Relaxed surfaces of BaZn2Ge2 (I4/mmm)

Miller indices refer to the conventional cell with roughly a = 4.5 Å, c = 10.5 Å. A slab's termination, or an adsorbate's site, needn't be the most stable one. Unless it was free, the lattice is the bulk crystal's, which may come from another functional.

A (103) slab (6 Ba, 12 Ge and 12 Zn atoms), relaxed in r2SCAN:
30
Lattice="4.5468 0 0 -2.2734 8.5913 0 0 0 31.0074" pbc="T T F"
Zn 2.273 1.206 8.23
Ge 0 7.341 8.16
Ba 2.273 4.858 8.354
Ge 0 2.332 8.832
Zn 2.273 8.308 9.206
Zn 0 6.571 10.579
Ge 0 3.91 10.913
Ba 2.273 1.311 11.399
Ge 2.273 7.365 11.737
Zn 2.273 4.785 11.958
Zn 0 2.975 13.389
Ge 0 0.334 13.785
Ba 0 6.34 14.125
Ge 2.273 3.768 14.454
Zn 2.273 1.163 14.808
Zn 2.273 7.936 16.2
Ge 2.273 5.331 16.553
Ba 0 2.759 16.883
Ge 2.273 0.173 17.222
Zn 0 6.124 17.618
Zn 2.273 4.314 19.05
Ge 2.273 1.735 19.271
Ba 2.273 7.789 19.609
Ge 0 5.189 20.095
Zn 0 2.529 20.429
Zn 2.273 0.792 21.802
Ge 0 6.767 22.175
Ba 2.273 4.241 22.654
Ge 0 1.758 22.848
Zn 2.273 7.893 22.778

A (112) slab (6 Ba, 12 Ge and 12 Zn atoms), relaxed in r2SCAN:
30
Lattice="6.1345 0 0 0 6.4301 0 0 0 30.8457" pbc="T T F"
Ge 3.041 0 7.823
Ba 4.223 3.215 8.36
Zn 1.261 1.42 8.818
Zn 1.261 5.01 8.818
Ge 5.333 0 9.049
Ge 1.574 3.215 10.614
Zn 5.806 1.518 11.208
Zn 5.806 4.912 11.208
Ba 2.804 0 11.441
Ge 3.914 3.215 11.842
Ge 6.064 0 13.407
Zn 4.171 1.687 14.038
Ba 1.089 3.215 14.042
Zn 4.171 4.743 14.038
Ge 2.227 0 14.694
Ge 4.382 3.215 16.151
Ba 5.52 0 16.804
Zn 2.438 1.528 16.808
Zn 2.438 4.902 16.808
Ge 0.544 3.215 17.438
Ge 2.695 0 19.004
Ba 3.805 3.215 19.404
Zn 0.803 1.697 19.638
Zn 0.803 4.733 19.638
Ge 5.035 0 20.232
Ge 1.276 3.215 21.796
Zn 5.348 1.795 22.027
Zn 5.348 4.635 22.027
Ba 2.385 0 22.486
Ge 3.567 3.215 23.023

A (114) slab (12 Ba, 24 Ge and 24 Zn atoms), relaxed in r2SCAN:
60
Lattice="8.887 0 0 4.2346 11.9892 0 0 0 27.9645" pbc="T T F"
Ba 12.967 11.937 7.869
Ge 8.298 3.121 8.727
Ge 5.956 9.313 8.702
Ge 9.909 10.765 8.843
Ge 3.252 4.692 8.87
Zn 8.37 8.756 9.204
Zn 7.442 11.28 9.202
Zn 1.83 2.671 9.271
Zn 9.7 5.16 9.272
Ba 2.944 7.978 9.593
Ba 5.235 2.094 9.658
Zn 7.458 4.626 10.671
Ge 4.96 5.402 10.732
Zn 6.3 7.667 10.679
Ge 11.517 11.348 10.842
Zn 8.625 1.708 10.882
Ge 8.826 6.905 10.912
Zn 5.217 10.52 10.873
Ge 2.277 0.856 11.022
Ba 8.506 10.204 12.121
Ba 1.964 4.205 12.167
Zn 5.234 3.821 12.813
Zn 4.086 6.719 12.813
Zn 6.415 0.722 12.867
Ge 3.92 1.538 12.923
Ge 10.452 7.493 12.886
Zn 11.77 9.764 12.873
Ge 7.721 3.001 12.962
Ge 5.374 8.981 12.981
Ba 7.31 6.29 13.939
Ba 0.742 0.283 14.025
Ge 9.217 3.572 15.003
Ge 4.131 5.035 15.042
Ge 6.912 9.582 14.984
Zn 10.523 5.851 15.097
Zn 9.403 8.798 15.092
Ge 10.721 11.069 15.078
Zn 2.818 2.752 15.152
Zn 8.2 11.844 15.152
Ba 6.087 2.368 15.798
Ba 3.78 8.358 15.843
Ge 5.774 5.717 16.942
Zn 8.313 4.865 17.083
Ge 9.656 7.214 17.122
Zn 7.069 8.042 17.091
Ge 12.347 11.658 17.052
Ge 3.092 1.171 17.232
Zn 9.48 1.947 17.293
Zn 5.986 10.896 17.286
Ba 2.816 4.479 18.306
Ba 9.341 10.584 18.372
Zn 7.238 1.413 18.693
Zn 6.221 3.902 18.694
Zn 4.844 7.283 18.762
Zn 3.916 9.806 18.761
Ge 4.799 1.881 19.094
Ge 11.264 7.798 19.122
Ge 8.64 3.452 19.237
Ge 6.33 9.249 19.262
Ba 8.206 6.626 20.095

A (001) slab (6 Ba, 12 Ge and 12 Zn atoms), relaxed in r2SCAN:
30
Lattice="6.4301 0 0 0 6.4301 0 0 0 31.4737" pbc="T T F"
Ba 0 0 8.024
Ge 3.215 0 9.141
Ge 0 3.215 9.133
Zn 1.715 1.716 10.416
Zn 4.715 1.716 10.416
Zn 1.715 4.714 10.416
Zn 4.715 4.714 10.416
Ge 0 0 11.792
Ge 3.215 3.215 11.927
Ba 3.215 0 13.032
Ba 0 3.215 13.015
Ge 0 0 14.365
Ge 3.215 3.215 14.451
Zn 1.57 1.608 15.737
Zn 4.86 1.608 15.737
Zn 1.57 4.823 15.737
Zn 4.86 4.823 15.737
Ge 3.215 0 17.023
Ge 0 3.215 17.109
Ba 3.215 3.215 18.441
Ba 0 0 18.458
Ge 3.215 0 19.546
Ge 0 3.215 19.682
Zn 1.715 1.499 21.058
Zn 4.715 1.499 21.058
Zn 1.715 4.931 21.058
Zn 4.715 4.931 21.058
Ge 0 0 22.34
Ge 3.215 3.215 22.333
Ba 0 3.215 23.45
